Relaxed crystal structures

Y4Pt3Zn (Imm2), relaxed in r2SCAN:
{"group": "Imm2", "cell": {"a": 3.974, "b": 4.186, "c": 21.751}, "sites": [["Y", "2a", 0, 0, 0], ["Y", "2a", 0, 0, 0.3933], ["Y", "2b", 0, 0.5, 0.1361], ["Y", "2b", 0, 0.5, 0.7468], ["Pt", "2a", 0, 0, 0.5263], ["Pt", "2a", 0, 0, 0.8618], ["Pt", "2b", 0, 0.5, 0.6154], ["Zn", "2b", 0, 0.5, 0.2835]]}

Y2PtAuBi2 (P-4m2), no spin, relaxed in r2SCAN:
{"group": "P-4m2", "cell": {"a": 4.802, "c": 6.829}, "sites": [["Au", "1a", 0, 0, 0], ["Pt", "1c", 0.5, 0.5, 0.5], ["Y", "2g", 0, 0.5, 0.2559], ["Bi", "2g", 0, 0.5, 0.7423]]}

LiY2Pt2Pb2 (P-4m2), relaxed in r2SCAN:
{"group": "P-4m2", "cell": {"a": 4.761, "c": 6.822}, "sites": [["Pt", "1a", 0, 0, 0], ["Pt", "1c", 0.5, 0.5, 0.5], ["Li", "1b", 0.5, 0.5, 0], ["Y", "2g", 0, 0.5, 0.271], ["Pb", "2g", 0, 0.5, 0.7569]]}

Y2Pt2AgPb2 (P-4m2), relaxed in r2SCAN:
{"group": "P-4m2", "cell": {"a": 4.77, "c": 6.998}, "sites": [["Pt", "1a", 0, 0, 0], ["Pt", "1c", 0.5, 0.5, 0.5], ["Ag", "1b", 0.5, 0.5, 0], ["Y", "2g", 0, 0.5, 0.2679], ["Pb", "2g", 0, 0.5, 0.7458]]}

Y2Pt2AuPb2 (P-4m2), relaxed in r2SCAN:
{"group": "P-4m2", "cell": {"a": 4.803, "c": 6.975}, "sites": [["Pt", "1a", 0, 0, 0], ["Pt", "1c", 0.5, 0.5, 0.5], ["Au", "1b", 0.5, 0.5, 0], ["Y", "2g", 0, 0.5, 0.2569], ["Pb", "2g", 0, 0.5, 0.7385]]}

Y2Pt2HgPb2 (P-4m2), relaxed in r2SCAN:
{"group": "P-4m2", "cell": {"a": 4.782, "c": 7.206}, "sites": [["Pt", "1a", 0, 0, 0], ["Pt", "1c", 0.5, 0.5, 0.5], ["Hg", "1b", 0.5, 0.5, 0], ["Y", "2g", 0, 0.5, 0.2633], ["Pb", "2g", 0, 0.5, 0.7304]]}

LiY3Pt3Pb3 (P3m1), no spin, relaxed in r2SCAN:
{"group": "P3m1", "cell": {"a": 4.778, "c": 11.642}, "sites": [["Li", "1a", 0, 0, 0], ["Y", "1a", 0, 0, 0.2564], ["Pt", "1a", 0, 0, 0.4992], ["Pb", "1a", 0, 0, 0.7439], ["Y", "1c", "2/3", "1/3", 0.5817], ["Pt", "1c", "2/3", "1/3", 0.8339], ["Pb", "1c", "2/3", "1/3", 0.0849], ["Y", "1b", "1/3", "2/3", 0.8983], ["Pt", "1b", "1/3", "2/3", 0.1573], ["Pb", "1b", "1/3", "2/3", 0.4143]]}

Y3Pt2HgPb3 (I-4m2), no spin, relaxed in r2SCAN:
{"group": "I-4m2", "cell": {"a": 4.769, "c": 20.674}, "sites": [["Hg", "2a", 0, 0, 0], ["Pt", "4e", 0, 0, 0.3317], ["Y", "4f", 0, 0.5, 0.0913], ["Y", "2d", 0, 0.5, 0.75], ["Pb", "4f", 0, 0.5, 0.9114], ["Pb", "2c", 0, 0.5, 0.25]]}

Y3Pt2AuPb3 (I-4m2), no spin, relaxed in r2SCAN:
{"group": "I-4m2", "cell": {"a": 4.761, "c": 20.27}, "sites": [["Au", "2a", 0, 0, 0], ["Pt", "4e", 0, 0, 0.3329], ["Y", "4f", 0, 0.5, 0.086], ["Y", "2d", 0, 0.5, 0.75], ["Pb", "4f", 0, 0.5, 0.9144], ["Pb", "2c", 0, 0.5, 0.25]]}

Y5Pt3Hg2Pb5 (I-4m2), relaxed in r2SCAN:
{"group": "I-4m2", "cell": {"a": 4.777, "c": 34.551}, "sites": [["Pt", "2a", 0, 0, 0], ["Hg", "4e", 0, 0, 0.3991], ["Pt", "4e", 0, 0, 0.2012], ["Y", "4f", 0, 0.5, 0.0469], ["Y", "4f", 0, 0.5, 0.8447], ["Y", "2c", 0, 0.5, 0.25], ["Pb", "4f", 0, 0.5, 0.9521], ["Pb", "4f", 0, 0.5, 0.1537], ["Pb", "2d", 0, 0.5, 0.75]]}
